Relaxed structures: Fm-3m TiN(100) on Fm-3m Ir(100)

4 cells of TiN(100) on 5 of Ir(100), with [01-1] along [01-3]; the film is strained by +1.2% and +1.2% in the plane and −0.3% along its normal. The learned potential PET-MAD placed the film on the substrate, for up to three pairs of terminations. DFT then relaxed up to 6 Å on each side of the interface, with the rest of the substrate held and the rest of the film rigid, and the same atoms of each slab alone.

The strained slab of Fm-3m TiN(100) alone (24 N and 24 Ti atoms), relaxed in r2SCAN+rVV10:
48
Lattice="2.71 5.4201 0 -5.4201 2.71 0 0 0 24" pbc="T T F"
N 0.004 2.043 6.715
N -2.706 3.398 6.715
N 1.359 4.753 6.715
N -1.351 6.108 6.715
Ti -2.029 1.365 6.874
Ti -4.739 2.72 6.874
Ti -0.674 4.075 6.874
Ti -3.384 5.43 6.874
N -2.029 1.365 8.839
N -4.739 2.72 8.839
N -0.674 4.075 8.84
N -3.384 5.43 8.839
Ti 0.003 2.043 8.874
Ti -2.706 3.398 8.874
Ti 1.359 4.753 8.874
Ti -1.351 6.108 8.874
Ti -2.028 1.365 10.928
Ti -4.738 2.72 10.927
Ti -0.673 4.075 10.928
Ti -3.383 5.43 10.927
N 0.004 2.043 10.974
N -2.706 3.398 10.974
N 1.359 4.753 10.974
N -1.351 6.108 10.974
N -2.027 1.365 13.04
N -4.737 2.72 13.04
N -0.672 4.075 13.04
N -3.382 5.43 13.04
Ti 0.003 2.044 13.068
Ti -2.707 3.399 13.068
Ti 1.358 4.754 13.068
Ti -1.352 6.109 13.068
Ti -2.029 1.365 15.14
Ti -4.739 2.72 15.14
Ti -0.673 4.075 15.14
Ti -3.384 5.43 15.14
N 0.006 2.042 15.16
N -2.704 3.397 15.16
N 1.361 4.752 15.16
N -1.349 6.107 15.16
Ti 0.006 2.042 17.129
Ti -2.705 3.397 17.129
Ti 1.361 4.752 17.129
Ti -1.349 6.107 17.129
N -2.026 1.366 17.298
N -4.736 2.721 17.298
N -0.671 4.076 17.298
N -3.381 5.431 17.298
